Relaxed structures: In0.0625Ga0.9375N/Al0.125Ga0.875N on GaN(0001)

Each layer is strained to the substrate's lattice, and an alloy is one quasirandom cell.

A superlattice of the two layers (Al4Ga42In2N48), relaxed in r2SCAN:
96
Lattice="6.364 0 0 -3.182 5.5114 0 0 0 31.1586" pbc="T T T"
N 1.681 0.865 0.612
N 4.683 0.865 0.612
N 0 3.777 0.551
N 3.182 3.673 0.679
In 0 1.847 1.343
Ga 3.182 1.826 1.308
Ga -1.574 4.592 1.297
Ga 1.574 4.592 1.297
N 3.182 1.83 3.278
N -1.583 4.591 3.272
N 1.583 4.591 3.272
N 0 1.836 3.454
Ga 3.182 3.673 3.914
Ga 1.608 0.905 3.97
Ga 4.756 0.905 3.97
Ga 0 3.691 3.977
N 1.599 0.912 5.921
N 4.765 0.912 5.921
N 0 3.682 5.925
N 3.182 3.674 5.876
Ga 0 1.835 6.547
Ga 3.182 1.845 6.549
Ga -1.6 4.587 6.551
Ga 1.6 4.587 6.551
N 0 1.836 8.517
N 3.182 1.849 8.496
N -1.602 4.586 8.498
N 1.602 4.586 8.498
Ga 1.605 0.91 9.131
Ga 4.758 0.91 9.131
Ga 0 3.69 9.131
Ga 3.182 3.674 9.169
N 1.686 0.865 11.067
N 4.678 0.865 11.067
N 3.182 3.674 11.14
N 0 3.783 11.067
In 0 1.837 11.803
Ga 3.182 1.826 11.776
Ga -1.582 4.599 11.773
Ga 1.582 4.599 11.773
N -1.586 4.597 13.746
N 1.586 4.597 13.746
N 3.182 1.832 13.751
N 0 1.837 13.912
Ga 1.604 0.91 14.444
Ga 4.76 0.91 14.444
Ga 0 3.692 14.439
Ga 3.182 3.676 14.387
N 3.182 3.679 16.345
N 1.563 0.934 16.396
N 4.801 0.934 16.396
N 0 3.646 16.386
Al 0 1.842 16.985
Ga 3.182 1.842 16.998
Ga -1.59 4.591 17.007
Ga 1.59 4.591 17.007
N 3.182 1.843 18.937
N 0 1.882 18.888
N -1.559 4.573 18.956
N 1.559 4.573 18.956
Al 0 3.668 19.547
Ga 1.582 0.925 19.55
Ga 4.782 0.925 19.55
Ga 3.182 3.678 19.573
N 0 3.671 21.442
N 1.588 0.921 21.498
N 4.776 0.921 21.498
N 3.182 3.675 21.516
Ga 0 1.845 22.127
Ga 3.182 1.834 22.137
Ga -1.581 4.592 22.126
Ga 1.581 4.592 22.126
N 0 1.84 24.072
N 3.182 1.832 24.088
N -1.584 4.595 24.078
N 1.584 4.595 24.078
Ga 1.585 0.92 24.722
Ga 4.779 0.92 24.722
Ga 0 3.67 24.724
Ga 3.182 3.677 24.702
N 3.182 3.678 26.644
N 1.551 0.938 26.68
N 4.813 0.938 26.68
N 0 3.631 26.674
Al 0 1.84 27.302
Ga 3.182 1.84 27.276
Ga -1.592 4.59 27.287
Ga 1.592 4.59 27.287
N 3.182 1.846 29.215
N 0 1.878 29.208
N -1.564 4.568 29.234
N 1.564 4.568 29.234
Ga 1.599 0.912 29.838
Ga 4.765 0.912 29.838
Al 0 3.684 29.831
Ga 3.182 3.676 29.871

A superlattice of the two layers (Al3Ga44InN48), relaxed in r2SCAN:
96
Lattice="6.364 0 0 -3.182 5.5114 0 0 0 31.1586" pbc="T T T"
N 0 1.841 0.673
N 3.182 1.835 0.678
N -1.586 4.592 0.671
N 1.586 4.592 0.671
Ga 1.589 0.919 1.315
Ga 4.775 0.919 1.315
Ga 0 3.673 1.321
Ga 3.182 3.676 1.307
N 1.588 0.919 3.271
N 4.776 0.919 3.271
N 0 3.672 3.275
N 3.182 3.675 3.256
Ga 0 1.836 3.924
Ga 3.182 1.842 3.903
Ga -1.596 4.59 3.905
Ga 1.596 4.591 3.905
N 0 1.836 5.89
N 3.182 1.846 5.854
N -1.599 4.588 5.856
N 1.599 4.588 5.856
Ga 1.607 0.909 6.498
Ga 4.757 0.909 6.498
Ga 0 3.691 6.498
Ga 3.182 3.673 6.526
N 1.685 0.864 8.436
N 4.679 0.864 8.436
N 0 3.781 8.436
N 3.182 3.673 8.501
Ga 3.182 1.827 9.143
Ga -1.583 4.596 9.141
Ga 1.583 4.596 9.141
In 0 1.835 9.177
N 3.182 1.833 11.122
N -1.589 4.594 11.118
N 1.589 4.594 11.118
N 0 1.836 11.293
Ga 1.607 0.907 11.817
Ga 4.757 0.907 11.817
Ga 0 3.694 11.812
Ga 3.182 3.675 11.771
N 3.182 3.677 13.741
N 1.598 0.911 13.77
N 4.766 0.911 13.77
N 0 3.685 13.76
Ga 0 1.841 14.39
Ga 3.182 1.841 14.4
Ga -1.591 4.589 14.409
Ga 1.591 4.589 14.409
N 3.182 1.84 16.347
N 0 1.878 16.356
N -1.558 4.571 16.367
N 1.558 4.571 16.367
Ga 1.589 0.919 16.98
Ga 4.775 0.919 16.98
Al 0 3.673 16.976
Ga 3.182 3.676 16.99
N 1.592 0.919 18.932
N 4.772 0.919 18.932
N 0 3.675 18.874
N 3.182 3.674 18.941
Ga 0 1.845 19.557
Ga 3.182 1.835 19.575
Ga -1.582 4.59 19.562
Ga 1.582 4.59 19.562
N 0 1.84 21.508
N 3.182 1.834 21.529
N -1.586 4.594 21.518
N 1.586 4.594 21.518
Ga 1.585 0.92 22.163
Ga 4.779 0.92 22.163
Ga 0 3.671 22.164
Ga 3.182 3.677 22.15
N 1.553 0.938 24.123
N 4.812 0.938 24.123
N 0 3.633 24.117
N 3.182 3.679 24.101
Al 0 1.841 24.738
Ga 3.182 1.837 24.729
Ga -1.588 4.593 24.74
Ga 1.588 4.593 24.74
N 0 1.88 26.638
N 3.182 1.839 26.674
N -1.556 4.574 26.695
N 1.556 4.574 26.695
Ga 1.584 0.923 27.298
Ga 4.78 0.923 27.298
Al 0 3.669 27.292
Ga 3.182 3.677 27.309
N 1.588 0.921 29.249
N 4.776 0.921 29.249
N 0 3.67 29.19
N 3.182 3.675 29.256
Ga 0 1.846 29.878
Ga 3.182 1.836 29.887
Ga -1.583 4.59 29.876
Ga 1.583 4.59 29.876
